Relaxed structures: amorphous SiO2/HfO2 with an oxide layer of 75% Lu and 25% Nd

Each slab has the added oxide between SiO2 below and HfO2 above. Learned potentials melted, quenched and relaxed it. DFT then relaxed only its middle, for up to 12 steps.

A slab (Hf24Lu6Nd2O108Si24), relaxed in r2SCAN:
164
Lattice="10.5 0 0 0 10.5 0 0 0 29" pbc="T T F"
O 7.79 6.24 5.22
O 10.41 6.859 5.211
O 4.939 6.402 5.272
O 6.233 4.165 5.446
O 9.533 4.225 5.551
O 2.525 7.428 5.595
O 0.733 9.463 5.582
O 2.498 0.951 5.761
O 7.831 2.153 5.842
Si 6.339 5.727 5.776
Si 9.263 5.832 5.803
O 10.414 1.648 5.867
Si 0.988 7.881 5.931
O 5.089 1.95 6.004
Si 1.001 0.464 6.208
Si 6.422 2.822 6.313
Si 9.294 2.764 6.276
Si 3.802 6.824 6.387
Si 3.625 1.691 6.672
O 2.949 3.075 7.159
O 3.467 5.588 7.421
O 6.349 5.993 7.382
O 9.305 6.053 7.427
O 4.55 7.909 7.352
O 0.857 7.606 7.533
O 0.977 0.293 7.814
O 1.061 4.887 7.77
O 3.947 0.714 7.906
O 9.174 3.035 7.9
O 6.599 3.22 7.9
O 7.126 8.416 7.857
Si 2.572 4.368 8.033
Si 5.906 7.375 8.088
Si 0.24 6.236 8.163
O 9.079 9.995 8.546
O 6.504 0.295 8.65
Si 7.905 3.385 8.877
Si 7.565 9.588 8.876
Si 0.05 0.033 9.079
Si 4.893 0.341 9.18
O 2.964 4.263 9.583
O 5.67 7.186 9.698
O 10.463 1.531 9.804
O 8.104 4.661 9.845
O 0.161 6.382 9.768
O 4.339 9.372 9.822
O 7.869 2.14 9.939
O 0.673 9.538 10.141
O 7.541 9.056 10.411
O 4.74 1.257 10.488
O 3.352 6.777 10.622
Si 4.518 7.93 10.6
Si 9.224 1.86 10.761
Si 3.052 5.191 10.909
Si 8.415 4.48 11.448
Si 0.36 6.203 11.386
O 9.083 0.476 11.59
O 1.583 5.115 11.601
O 9.331 3.133 11.755
O 4.259 4.538 11.787
Si 7.955 9.778 11.762
O 9.392 5.66 11.94
Lu 0.481 9.488 12.145
O 6.98 4.296 12.191
O 0.763 7.494 12.207
O 4.707 8.424 12.175
Lu 4.438 0.254 12.286
O 6.708 10.453 12.527
Si 5.463 4.162 12.787
O 8.803 8.928 12.837
O 2.251 10.497 13.058
O 5.206 2.655 13.451
O 5.445 5.38 13.923
Lu 7.731 10.097 14.41
O 5.12 0.018 14.575
O 9.761 0.59 14.634
Nd 4.786 8.108 14.586
Lu 1.45 0.4 14.985
O 1.591 2.725 15.002
O 7.136 8.315 15.25
Hf 5.427 1.841 15.374
O 6.892 3.273 15.516
O 2.552 8.601 15.453
O 0.326 6.787 15.612
Hf 5.808 4.962 15.808
Nd 9.28 2.426 15.865
O 4.13 3.574 15.877
O 7.22 0.842 16.109
Si 2.651 2.873 16.171
Lu 8.905 7.522 16.228
Si 1.341 7.857 16.233
O 3.272 1.287 16.361
O 7.518 5.844 16.445
O 4.551 6.481 16.383
O 0.268 9.106 16.533
O 0.663 1.371 16.895
O 2.24 3.646 17.597
O 5.435 1.705 17.744
O 1.881 7.245 17.732
O 8.925 3.813 17.946
O 8.566 9.272 17.868
O 5.64 4.56 18.046
Lu 3.492 5.566 17.951
O 5.381 9.538 17.987
Hf 0.025 0 18.055
Hf 7.088 0.376 18.103
O 8.909 1.263 18.06
Hf 3.829 0.376 18.157
O 2.054 9.935 18.259
Hf 7.7 5.338 18.363
O 9.246 6.69 18.354
Hf 5.43 3.042 19.431
O 6.95 6.979 19.447
O 3.584 1.768 19.512
O 3.795 7.068 19.451
Hf 8.71 8.169 19.533
Hf 2.129 8.343 19.458
O 0.377 1.546 19.617
O 7.077 1.749 19.647
Hf 9.045 2.686 19.564
Hf 1.822 2.982 19.56
Hf 5.416 8.242 19.578
O 0.132 9.053 19.832
O 3.622 4.26 19.942
O 0.209 4.123 20.034
O 7.262 4.201 20.044
O 3.75 9.549 20.022
O 7.134 9.524 20.008
O 1.935 3.048 21.648
O 5.433 3.047 21.648
O 8.934 3.047 21.649
O 1.932 8.297 21.649
O 5.434 8.297 21.651
O 8.934 8.297 21.651
O 1.935 0.323 21.844
O 5.436 0.322 21.844
O 8.933 0.321 21.849
O 1.937 5.573 21.841
O 5.433 5.572 21.845
O 8.934 5.571 21.848
Hf 0.185 4.459 22.132
Hf 3.685 4.458 22.133
Hf 7.183 4.459 22.133
Hf 0.184 9.708 22.136
Hf 3.684 9.709 22.133
Hf 7.184 9.708 22.138
Hf 1.935 1.795 23.231
Hf 5.435 1.793 23.232
Hf 8.934 1.794 23.233
Hf 1.936 7.043 23.232
Hf 5.434 7.043 23.234
Hf 8.935 7.043 23.234
O 0.185 3.085 23.602
O 3.684 3.086 23.605
O 7.18 3.085 23.604
O 0.184 8.333 23.606
O 3.68 8.336 23.603
O 7.184 8.336 23.609
O 0.185 0.646 23.659
O 3.686 0.646 23.658
O 7.183 0.646 23.663
O 0.187 5.893 23.657
O 3.685 5.896 23.66
O 7.183 5.896 23.658

A slab (Hf24Lu6Nd2O108Si24), relaxed in r2SCAN:
164
Lattice="10.5 0 0 0 10.5 0 0 0 29" pbc="T T F"
O 8.519 3.264 5.23
O 7.074 5.351 5.159
O 4.987 6.878 5.319
O 9.658 9.838 5.351
O 0.181 1.954 5.499
O 0.359 4.674 5.511
O 10.15 7.222 5.522
O 5.812 2.971 5.597
O 3.707 4.437 5.634
O 2.232 6.563 5.589
O 7.643 7.976 5.6
Si 7.146 3.866 5.828
Si 6.57 6.749 5.81
Si 9.993 3.36 5.922
Si 3.713 6.039 5.982
Si 9.18 8.419 6.027
Si 0.732 6.16 6.091
Si 0.029 0.477 6.15
O 3.584 1.677 6.242
Si 4.358 3.107 6.331
O 1.559 10.446 6.359
Si 2.772 0.63 7.201
O 6.54 6.491 7.398
O 9.819 3.483 7.533
O 7.267 3.893 7.452
O 9.779 0.637 7.595
O 3.912 6.239 7.586
O 9.44 8.628 7.645
O 0.684 6.24 7.721
O 3.672 9.899 7.802
O 4.418 3.445 7.901
O 2.139 1.494 8.429
Si 8.556 4.02 8.407
Si 5.299 6.483 8.41
O 8.817 5.601 8.73
Si 9.726 9.904 8.671
O 5.288 7.993 8.97
Si 10.362 5.995 9.119
Si 4.208 9.182 9.149
Si 4.663 3.889 9.406
O 5.493 5.296 9.478
O 0.612 10.072 9.487
Si 1.473 0.952 9.821
O 8.611 3.228 9.807
O 8.509 9.986 9.75
O 0.321 4.693 10.025
O 3.002 8.494 9.972
O 4.979 10.295 10.037
O 10.483 7.27 10.121
O 3.263 4.117 10.179
O 5.498 2.783 10.251
O 0.401 2.058 10.352
Si 10.049 3.388 10.599
O 2.338 0.638 11.116
O 3.412 6.391 11.412
Si 8.363 9.964 11.367
Si 3.084 7.982 11.521
Si 5.242 10.153 11.624
Si 3.207 4.778 11.665
Si 0.039 7.625 11.73
O 6.826 9.71 11.824
Si 5.493 2.659 11.862
O 9.537 8.962 11.942
O 8.849 0.895 12.016
O 1.553 8.316 12.098
O 9.612 3.363 12.18
O 4.229 8.986 12.206
O 5.045 1.143 12.299
O 4.582 3.96 12.42
O 6.982 2.87 12.453
O 1.968 4.358 12.521
O 10.208 6.45 12.703
Si 8.467 2.331 12.774
Nd 0.905 0.345 12.871
O 3.556 6.657 13.951
Lu 0.808 5.137 14.089
O 8.709 2.1 14.307
O 1.436 1.818 14.489
Lu 4.913 5.091 14.491
O 6.782 6.098 14.658
O 10.249 10.208 14.887
O 1.012 7.032 15.123
O 2.31 4.647 15.572
Hf 10.18 1.732 15.65
Hf 3.073 7.413 15.67
O 10.256 3.855 15.805
O 4.838 8.866 15.765
O 4.834 3.49 15.931
Hf 10.36 8.458 15.921
Lu 2.885 2.649 16.003
Hf 6.467 7.447 16.007
O 8.273 8.489 16.105
O 1.933 9.139 16.245
O 4.717 6.292 16.31
O 0.984 1.436 17.285
O 9.015 1.515 17.301
Nd 8.646 4.661 17.303
Hf 4.915 10.017 17.416
O 3.448 0.962 17.51
Lu 1.291 4.996 17.525
O 2.606 6.639 17.542
O 10.13 6.624 17.486
O 6.427 0.791 17.604
O 6.913 6.175 17.56
Lu 5.073 4.626 17.804
O 10.29 9.404 17.767
Lu 8.162 9.968 17.83
O 6.286 8.656 18.024
Hf 1.758 10.042 18.026
O 2.845 3.584 18.06
O 6.965 3.544 18.172
O 3.578 9.054 18.532
O 10.28 3.729 18.698
Hf 10.195 1.855 18.977
Hf 6.557 1.977 19.262
Hf 3.366 2.082 19.324
Hf 6.891 7.189 19.328
Hf 2.994 7.303 19.348
Hf 10.159 7.505 19.309
O 8.43 8.547 19.444
O 4.929 3.259 19.544
O 1.372 8.614 19.515
O 4.903 6.313 19.607
O 4.904 0.713 19.749
O 1.504 0.952 19.706
O 8.396 0.966 19.711
O 1.368 6.031 19.75
O 8.498 6.004 19.748
O 3.171 1.972 21.411
O 6.676 1.969 21.41
O 10.173 1.972 21.414
O 3.17 7.223 21.413
O 6.675 7.219 21.408
O 10.176 7.22 21.408
O 3.174 4.693 21.607
O 6.674 4.692 21.601
O 10.175 4.692 21.61
O 3.173 9.945 21.61
O 6.675 9.941 21.604
O 10.173 9.943 21.605
Hf 1.422 0.559 21.896
Hf 4.925 0.557 21.893
Hf 8.424 0.558 21.895
Hf 1.424 5.808 21.896
Hf 4.924 5.807 21.892
Hf 8.425 5.806 21.89
Hf 3.174 3.22 22.996
Hf 6.674 3.221 22.994
Hf 10.173 3.221 23
Hf 3.173 8.471 22.998
Hf 6.674 8.469 22.994
Hf 10.173 8.47 22.994
O 1.423 1.926 23.371
O 4.923 1.924 23.365
O 8.424 1.926 23.37
O 1.424 4.369 23.424
O 4.925 4.366 23.419
O 8.42 4.369 23.421
O 1.421 7.176 23.371
O 4.926 7.173 23.366
O 8.425 7.175 23.364
O 1.421 9.618 23.422
O 4.925 9.616 23.42
O 8.422 9.617 23.421

A slab (Hf24Lu6Nd2O108Si24), relaxed in r2SCAN:
164
Lattice="10.5 0 0 0 10.5 0 0 0 29" pbc="T T F"
O 1.726 0.815 5.199
O 8.563 4.352 5.252
O 8.873 7.211 5.332
O 9.904 9.843 5.32
O 4.494 1.259 5.397
O 7.326 1.817 5.522
O 9.898 2.016 5.557
O 2.766 3.223 5.58
O 5.592 3.574 5.804
Si 0.227 0.651 5.861
Si 2.967 1.622 5.891
Si 8.563 2.838 5.938
Si 8.208 5.837 5.908
O 6.58 5.995 5.861
Si 5.797 2.002 6.065
O 1.761 5.754 6.084
Si 9.53 8.482 6.147
Si 2.728 4.519 6.533
Si 5.654 4.928 6.669
O 0.451 7.987 6.701
O 4.114 5.325 6.795
Si 1.43 6.865 7.235
O 8.553 8.902 7.361
O 0.432 0.506 7.476
O 2.876 1.287 7.485
O 8.64 5.703 7.479
O 5.712 1.647 7.636
O 8.455 3.114 7.552
O 2.188 3.916 7.949
O 2.737 7.598 7.866
O 6.353 4.644 8.116
Si 7.969 4.474 8.326
O 4.273 9.809 8.371
Si 1.719 0.686 8.46
O 0.811 6.047 8.488
Si 5.41 0.439 8.7
O 6.681 10.021 8.778
Si 3.17 8.748 8.907
Si 8.082 9.222 8.858
Si 1.611 4.812 9.208
O 1.856 9.685 9.15
O 9.138 10.263 9.44
O 1.37 1.543 9.76
O 8.367 4.199 9.84
O 8.041 7.938 9.873
O 2.856 5.144 10.123
O 5.184 1.12 10.173
O 0.425 4.371 10.288
O 3.611 8.133 10.327
Lu 0.025 0.241 10.775
Si 8.48 3.265 11.163
O 9.956 6.793 11.335
O 6.979 2.755 11.38
Si 8.675 7.857 11.381
Si 5.615 1.894 11.517
Si 10.349 5.239 11.542
O 9.432 1.983 11.565
O 5.384 5.761 11.718
Si 3.582 8.235 11.934
O 4.412 2.848 12.046
Lu 3.547 4.908 11.994
O 9.108 9.302 11.958
O 9.104 4.379 12.198
O 2.77 9.617 12.318
O 7.557 7.226 12.355
O 5.114 8.292 12.491
Si 6.007 6.91 12.604
O 2.817 6.992 12.627
O 0.997 5.018 12.702
O 5.936 0.999 12.875
O 0.542 0.352 13.034
Nd 8.273 0.485 13.449
Nd 0.837 2.734 13.471
Si 1.94 10.228 13.574
Lu 4.432 2.102 14.115
O 3.05 3.868 14.117
O 2.643 1.066 14.17
O 5.903 6.402 14.159
Lu 1.269 6.605 14.162
O 9.874 7.367 14.32
O 1.909 9.067 14.734
O 9.612 2.303 14.804
O 8.205 9.452 14.94
O 7.673 4.633 15.247
Si 6.734 5.951 15.44
Si 8.935 8.103 15.374
O 2.989 6.691 15.585
O 7.066 1.838 15.939
O 0.863 5.161 15.896
Lu 3.422 4.609 16.03
O 7.758 7.094 15.968
O 4.501 2.617 16.196
Hf 8.481 3.157 16.169
Hf 2.882 8.435 16.367
O 5.534 5.475 16.488
O 9.946 8.508 16.641
O 4.746 8.821 16.62
Hf 5.749 1.914 17.555
Hf 0.628 5.234 17.792
O 1.901 9.845 17.788
O 2.303 4.083 17.901
O 7.231 3.388 18.025
O 9.648 3.908 17.963
O 1.922 7.168 18.001
O 7.046 0.117 18.108
Hf 0.297 8.549 18.345
Hf 5.713 9.09 18.308
O 4.519 0.46 18.45
O 6.719 7.25 18.43
Lu 5.937 5.16 18.523
O 9.863 6.685 18.738
O 4.78 3.265 18.798
O 9.454 1.641 19.445
Hf 2.87 10.476 19.436
O 4.074 8.66 19.462
O 9.297 9.073 19.53
Hf 8.478 3.328 19.648
O 4.174 5.626 19.605
Hf 3.092 3.722 19.68
Hf 8.178 7.273 19.743
Hf 8.126 0.232 19.785
Hf 2.874 7.073 19.834
O 2.29 1.85 20.017
O 7.527 5.304 20.085
O 1.617 5.355 20.101
O 1.58 8.836 20.143
O 7.001 1.943 20.177
O 6.869 8.967 20.198
O 5.123 0.133 21.744
O 10.374 0.132 21.738
O 5.127 3.632 21.744
O 10.377 3.632 21.737
O 5.125 7.134 21.744
O 10.375 7.133 21.739
O 2.402 0.133 21.938
O 7.652 0.134 21.941
O 2.406 3.633 21.937
O 7.654 3.634 21.941
O 2.404 7.132 21.938
O 7.652 7.136 21.942
Hf 1.292 1.883 22.221
Hf 6.541 1.884 22.229
Hf 1.293 5.381 22.222
Hf 6.542 5.384 22.228
Hf 1.29 8.882 22.222
Hf 6.539 8.884 22.231
Hf 3.874 0.132 23.328
Hf 9.128 0.132 23.325
Hf 3.877 3.631 23.328
Hf 9.13 3.633 23.325
Hf 3.875 7.131 23.328
Hf 9.128 7.133 23.325
O 5.172 1.882 23.701
O 10.423 1.884 23.693
O 5.172 5.382 23.698
O 10.424 5.381 23.693
O 2.73 8.883 23.75
O 5.171 8.883 23.703
O 10.423 8.883 23.696
O 2.73 1.883 23.751
O 7.983 1.884 23.754
O 2.731 5.383 23.752
O 7.984 5.385 23.753
O 7.983 8.885 23.754

A slab (Hf24Lu6Nd2O108Si24), relaxed in r2SCAN:
164
Lattice="10.5 0 0 0 10.5 0 0 0 29" pbc="T T F"
O 9.453 1.031 5.21
O 2.692 1.472 5.223
O 0.976 9.902 5.202
O 3.265 4.152 5.445
O 9.105 8.671 5.409
O 3.424 9.337 5.396
O 4.354 6.725 5.468
O 8.498 3.562 5.592
Si 9.963 10.041 5.722
O 0.69 3.065 5.841
Si 2.359 10.477 5.817
O 5.934 4.643 5.88
O 8.193 6.123 5.936
Si 9.647 2.476 6.005
Si 2.338 2.895 5.973
Si 4.397 5.188 6.083
Si 4.208 8.184 6.215
Si 7.524 4.675 6.32
Si 8.807 7.499 6.542
O 5.645 8.907 6.494
O 9.979 10.101 7.344
O 2.252 0.192 7.45
O 10.143 7.243 7.405
O 2.799 2.696 7.529
O 9.347 2.107 7.568
O 3.351 7.867 7.569
O 7.769 8.031 7.649
O 7.481 0.161 7.696
O 3.961 5.355 7.652
Si 6.704 9.219 7.679
O 7.533 4.379 7.907
Si 9.003 0.622 8.126
Si 2.952 1.328 8.394
Si 3.072 6.487 8.404
O 1.5 6.109 8.537
O 4.458 0.77 8.658
Si 0.076 6.875 8.873
O 5.909 9.122 9.083
Si 8.366 4.667 9.287
O 9.353 5.944 9.353
O 9.38 0.254 9.662
O 2.138 1.506 9.786
O 9.443 3.517 9.775
O 0.095 8.196 9.81
Si 4.933 10.178 9.823
O 3.635 6.684 9.909
O 7.245 4.822 10.419
O 3.676 9.307 10.466
Si 9.938 9.487 10.592
O 5.704 0.456 10.991
Si 3.882 7.755 11.11
Si 1.474 1.093 11.185
Si 9.952 3.557 11.307
O 0.809 10.126 11.312
O 0.306 2.165 11.627
O 8.833 9.123 11.657
O 5.327 7.756 11.761
O 0.409 4.702 11.894
Si 7.239 4.33 11.972
O 8.621 3.451 12.226
O 5.969 3.451 12.261
O 2.746 7.483 12.282
O 2.547 1.169 12.397
Lu 4.754 1.775 12.408
Nd 6.78 9.169 12.664
O 7.494 5.695 12.843
O 2.948 3.912 13.242
Lu 1.633 5.762 13.225
O 4.976 10.442 13.504
Nd 2.472 9.527 13.597
Lu 0.737 2.494 13.871
Si 7.531 6.102 14.398
O 0.934 7.473 14.482
O 4.837 2.458 14.597
Si 3.548 3.412 14.646
O 6.836 7.556 14.552
O 0.778 0.382 14.735
O 9.392 2.269 14.806
O 0.79 4.527 14.947
O 9.096 6.229 15.004
O 7.317 10.282 14.974
O 6.91 4.881 15.248
O 2.333 2.504 15.348
Lu 5.366 0.556 15.539
O 3.377 10.337 15.507
Si 10.211 7.402 15.554
O 3.682 4.591 15.736
O 9.357 8.782 15.673
Hf 9.029 0.597 15.898
Lu 8.804 3.914 16.061
Hf 7.321 8.524 16.355
Hf 1.841 0.643 16.461
Hf 1.696 4.196 16.745
O 7.784 1.976 16.823
Lu 5.516 4.532 16.936
O 0.218 6.952 17.061
O 5.576 9.354 17.112
O 10.48 0.983 17.27
O 7.522 6.933 17.363
O 10.403 3.712 17.503
O 1.882 9.462 17.481
O 8.075 9.941 17.641
O 2.225 2.326 17.818
O 7.54 4.276 17.776
O 2.501 5.523 17.889
O 5.217 2.539 18.041
O 5.296 5.909 18.466
Si 10.486 7.24 18.683
Hf 7.107 2.463 18.789
Hf 0.262 2.276 18.952
O 10.043 8.778 19.009
Hf 5.355 9.343 19.086
Hf 7.407 5.943 19.163
O 9.407 6.194 19.206
O 3.848 0.241 19.311
Hf 2.202 9.368 19.34
O 8.966 1.46 19.386
O 3.856 8.07 19.434
Hf 3.375 2.405 19.529
Hf 3.516 5.97 19.462
Hf 8.58 10.001 19.508
O 1.378 7.345 19.648
O 6.604 0.42 19.779
O 6.71 7.899 19.835
O 1.266 0.673 19.872
O 1.4 3.631 19.876
O 4.056 4.12 19.958
O 6.822 4.075 19.979
O 2.644 2.353 21.52
O 7.895 2.353 21.522
O 2.644 5.847 21.518
O 7.893 5.849 21.523
O 2.642 9.352 21.515
O 7.892 9.351 21.521
O 5.366 2.348 21.71
O 0.116 2.356 21.716
O 5.366 5.845 21.715
O 0.114 5.851 21.714
O 5.364 9.347 21.712
O 0.115 9.352 21.716
Hf 1.23 0.603 22.002
Hf 6.481 0.598 22.003
Hf 1.234 4.104 22.004
Hf 6.484 4.097 22.003
Hf 1.229 7.601 22
Hf 6.48 7.597 22.003
Hf 3.898 2.347 23.103
Hf 9.147 2.352 23.107
Hf 3.895 5.845 23.104
Hf 9.146 5.849 23.107
Hf 3.893 9.346 23.101
Hf 9.143 9.35 23.106
O 2.6 0.598 23.475
O 5.042 0.597 23.525
O 7.85 0.601 23.478
O 10.292 0.602 23.527
O 2.603 4.101 23.479
O 5.045 4.094 23.529
O 7.852 4.101 23.48
O 10.295 4.103 23.532
O 2.599 7.602 23.471
O 5.04 7.595 23.527
O 7.848 7.604 23.478
O 10.291 7.599 23.529

A slab (Hf24Lu6Nd2O108Si24), relaxed in r2SCAN:
164
Lattice="10.5 0 0 0 10.5 0 0 0 29" pbc="T T F"
O 9.097 1.572 5.212
O 8.231 4.339 5.3
O 7.171 6.848 5.302
O 8.261 9.441 5.357
O 0.413 10.182 5.601
Si 9.341 0.075 5.863
Si 8.939 3.014 6.003
O 5.529 4.785 5.972
Si 7.1 5.345 5.982
Si 7.196 8.347 5.989
O 5.653 8.899 6.007
O 3.192 10.084 5.953
O 5.599 0.946 6.186
O 2.897 3.779 6.425
O 10.487 3.394 6.514
Si 4.717 10.113 6.573
Si 1.708 10.411 6.584
O 1.726 1.472 7.023
O 7.702 2.66 7.027
Si 4.393 4.19 7.03
Si 1.526 3.075 7.088
Si 6.295 1.896 7.324
O 9.164 0.213 7.48
O 7.541 5.536 7.542
O 7.702 8.119 7.519
O 5.116 2.912 7.726
O 1.435 9.415 7.841
O 4.487 10.1 8.182
O 4.138 5.215 8.263
O 6.744 0.899 8.516
Si 7.386 6.855 8.485
O 1.603 3.578 8.622
Si 8.28 0.438 8.801
O 5.848 6.997 8.984
Si 1.183 9.887 9.345
O 3.342 1.646 9.438
Si 4.036 0.218 9.591
O 0.958 0.939 9.596
O 8.948 1.597 9.649
Si 4.616 6.06 9.579
O 8.497 7.037 9.669
Si 1.877 2.34 9.765
O 0.109 8.808 9.786
O 8.123 9.625 9.768
O 3.227 6.965 9.893
O 2.723 9.589 10.117
Si 9.083 8.446 10.243
O 5.085 0.193 10.764
O 5.121 5.368 10.934
Si 2.969 8.089 11.021
O 1.77 2.785 11.27
O 8.13 4.514 11.308
Lu 8.576 2.254 11.525
O 4.348 8.299 11.792
O 9.325 8.287 11.832
O 6.6 1.995 12.001
O 0.092 5.996 12.028
O 1.629 8.065 11.966
Si 5.615 0.778 12.206
Si 9.328 4.948 12.276
Si 0.135 7.581 12.486
O 10.033 3.557 12.736
O 8.956 0.743 12.928
Nd 6.35 5.196 12.865
O 4.375 1.423 13.039
O 6.03 9.913 13.036
Si 5.071 8.577 13.233
Lu 1.345 2.599 13.328
O 8.639 5.567 13.591
O 5.91 7.286 13.67
O 10.497 7.655 14.089
O 3.828 8.945 14.202
O 1.963 4.419 14.348
Si 9.011 0.902 14.51
Si 4.178 1.715 14.62
O 2.608 1.455 14.722
Lu 0.175 5.473 14.709
O 10.462 1.582 14.771
O 4.527 3.335 14.939
O 7.734 1.626 15.236
O 6.969 4.744 15.443
O 8.911 9.917 15.382
O 5.175 1.057 15.7
O 3.867 6.427 15.873
Hf 3.17 4.505 16.017
Hf 3.204 8.33 15.971
Hf 10.042 8.322 15.986
O 1.292 9.321 15.967
O 9.722 4.215 16.142
O 8.73 6.636 16.095
Si 8.364 5.059 16.281
O 1.145 6.679 16.272
Lu 6.796 10.203 16.346
Lu 1.278 0.962 16.353
Lu 6.299 2.897 16.378
O 1.903 3.097 16.744
O 5.068 8.75 16.659
Nd 5.967 6.681 17.079
O 4.823 4.38 17.475
O 2.941 0.719 17.629
O 7.612 8.684 17.676
O 7.705 4.706 17.773
O 7.099 1.317 17.901
O 10.436 1.7 17.93
O 2.412 5.095 18.042
O 2.728 8.203 17.999
O 10.176 8.057 18.079
Hf 0.795 3.545 18.348
Hf 1.245 6.829 18.323
O 10.341 5.357 18.759
O 4.843 6.588 19.191
Hf 3.923 4.724 19.31
Hf 3.074 1.152 19.43
Hf 8.651 8.575 19.362
Hf 9.147 1.316 19.463
O 4.663 2.669 19.463
O 4.78 10.301 19.513
Hf 6.105 1.311 19.625
Hf 8.614 4.747 19.599
Hf 3.79 8.418 19.626
O 9.945 10.093 19.656
O 2.182 3.084 19.82
O 9.927 3.152 19.866
O 7.91 6.638 19.976
O 7.431 2.94 20.058
O 2.338 6.728 20.077
O 2.337 9.917 20.114
O 7.478 10.278 20.066
O 3.562 1.33 21.678
O 8.814 1.337 21.685
O 3.564 4.833 21.679
O 8.814 4.827 21.685
O 3.564 8.331 21.683
O 8.813 8.332 21.684
O 1.035 1.331 21.874
O 6.286 1.333 21.874
O 1.037 4.833 21.876
O 6.286 4.831 21.878
O 1.035 8.332 21.877
O 6.287 8.331 21.878
Hf 2.151 3.082 22.16
Hf 7.404 3.082 22.17
Hf 2.152 6.583 22.166
Hf 7.401 6.581 22.168
Hf 2.151 10.082 22.164
Hf 7.401 10.083 22.165
Hf 4.814 1.33 23.263
Hf 10.067 1.331 23.268
Hf 4.814 4.83 23.266
Hf 10.067 4.83 23.269
Hf 4.816 8.33 23.267
Hf 10.066 8.331 23.268
O 3.521 3.082 23.633
O 8.771 3.085 23.648
O 3.521 6.582 23.641
O 8.771 6.583 23.64
O 3.521 10.086 23.638
O 8.771 10.085 23.638
O 0.715 3.08 23.689
O 5.962 3.079 23.692
O 0.713 6.581 23.692
O 5.962 6.58 23.692
O 0.713 10.082 23.692
O 5.961 10.081 23.689

A slab (Hf24Lu6Nd2O108Si24), relaxed in r2SCAN:
164
Lattice="10.5 0 0 0 10.5 0 0 0 30" pbc="T T F"
O 8.393 4.509 5.494
O 8.244 7.063 5.484
O 7.973 9.884 5.569
O 0.347 5.81 5.705
O 7.394 2.097 5.836
O 5.726 4.216 5.969
O 3.001 4.612 5.998
Si 9.213 5.822 6.02
O 9.852 1.128 6.172
Si 8.248 0.815 6.345
Si 7.237 3.66 6.273
Si 8.273 8.459 6.325
O 0.649 3.451 6.416
Si 1.443 4.853 6.508
O 4.195 2.248 6.605
Si 4.308 3.884 6.692
O 9.821 8.393 6.762
Si 0.405 1.994 7.052
O 1.873 1.411 7.303
O 9.158 5.789 7.647
O 1.326 9.439 7.572
Si 3.43 1.327 7.693
O 7.431 8.527 7.741
O 3.8 10.243 7.797
O 7.784 0.582 7.898
O 7.485 3.846 7.886
O 1.698 5.361 8.039
Si 0.031 8.687 8.165
O 4.382 4.26 8.296
O 10.147 2.132 8.448
O 3.086 7.684 8.36
Si 2.68 9.255 8.42
Si 8.338 4.94 8.743
Si 7.905 9.722 8.779
Si 1.965 6.646 8.978
O 0.535 7.417 9.035
O 9.495 9.501 9.109
O 3.798 1.893 9.165
O 1.78 3.41 9.542
Si 3.43 3.447 9.469
O 9.601 4.352 9.649
Si 0.167 3.094 9.677
O 7.724 6.096 9.681
O 2.366 9.578 10.034
O 7.085 9.624 10.132
O 2.301 6.12 10.421
O 6.566 4.155 10.806
O 5.546 6.737 10.942
O 3.989 3.847 10.951
Si 6.802 5.783 11.049
O 10.467 2.388 11.085
Lu 9.415 7.11 11.21
O 8.159 1.138 11.277
O 4.13 0.204 11.571
Si 2.778 9.857 11.609
Si 7.673 10.115 11.585
Si 5.421 3.591 11.825
Lu 3.834 6.069 11.825
O 8.806 9.019 12.021
Si 9.216 2.071 12.104
O 7.856 6.106 12.223
O 5.639 2.112 12.336
O 3.097 8.423 12.398
O 1.632 0.07 12.517
O 6.477 10.151 12.652
Si 5.16 0.611 12.769
O 8.747 3.395 12.832
O 0.048 6.941 12.83
O 5.315 4.699 12.968
O 9.829 0.952 13.108
Si 0.882 1.091 13.639
O 2.815 6.257 13.659
O 1.369 2.585 13.791
Lu 10.103 8.797 13.901
Si 2.843 7.859 13.957
Nd 0.902 4.877 14.091
O 4.511 0.503 14.196
Nd 7.597 4.519 14.467
O 1.53 8.35 14.707
O 0.577 0.172 14.95
O 4.04 8.132 15.03
O 9.538 5.456 15.279
O 8.071 2.58 15.684
O 6.982 9.914 15.847
O 9.537 8.321 15.884
Lu 4.734 9.991 16.01
O 5.811 4.332 16.122
O 1.603 5.738 16.088
O 7.045 6.813 16.4
O 2.708 10.464 16.637
O 3.475 2.943 16.706
Hf 7.624 1.099 16.765
Lu 3.032 7.184 16.788
Hf 0.73 9.825 16.766
O 5.647 1.626 16.881
Si 5.043 3.144 16.937
Hf 10.382 6.386 16.861
Hf 7.826 8.546 17.181
O 9.233 10.435 17.368
O 1.229 8.009 17.491
Hf 6.184 5.654 17.755
O 4.342 8.59 17.895
Hf 2.77 1.518 17.953
O 0.902 0.892 18.149
O 10.406 4.792 18.08
O 4.233 6.051 18.2
O 9.182 7.453 18.329
O 5.347 3.766 18.463
O 6.921 10.038 18.456
O 6.66 7.427 18.923
O 4.131 0.673 19.045
O 7.623 5.05 19.148
O 7.702 1.903 19.217
O 2.429 3.122 19.248
Lu 9.692 0.875 19.382
Hf 4.819 7.787 19.608
Hf 0.706 4.201 19.723
Hf 5.877 0.525 19.818
Hf 3.78 4.447 19.974
Hf 8.474 6.78 20.053
O 2.143 5.524 20.244
Hf 7.235 3.5 20.309
O 10.119 9.62 20.265
O 0.041 2.463 20.544
O 5.452 2.513 20.541
O 5.021 5.923 20.537
O 9.91 5.514 20.668
O 5.442 9.293 20.794
O 7.138 6.618 21.595
O 9.338 7.68 21.768
O 8.559 3.467 21.855
O 3.695 4.085 22.09
O 3.712 0.706 22.25
O 6.325 0.704 22.199
O 9.032 0.808 22.227
O 6.223 4.151 22.208
O 3.762 7.555 22.214
Hf 10.12 9.616 22.164
O 0.94 4.178 22.433
Hf 0.271 6.175 22.415
Hf 5.202 2.432 22.585
Hf 5.308 5.966 22.615
Hf 10.37 2.377 22.692
O 1.012 0.519 22.757
Hf 5.109 9.645 22.928
O 1.034 8.123 22.963
Hf 7.883 7.387 23.287
O 5.908 7.914 23.417
Hf 7.794 4.079 23.611
O 9.187 5.811 23.623
Hf 2.488 4.181 23.735
O 8.622 9.287 23.726
Hf 7.662 0.766 23.764
Hf 2.588 0.902 23.896
Hf 2.728 7.528 23.872
O 3.835 2.502 24.126
O 6.556 2.518 24.094
O 3.913 5.794 24.134
O 6.757 5.753 24.113
O 9.031 2.435 24.245
O 1.459 5.937 24.176
O 1.357 2.511 24.298
O 3.289 9.483 24.321
O 6.046 10.322 24.503
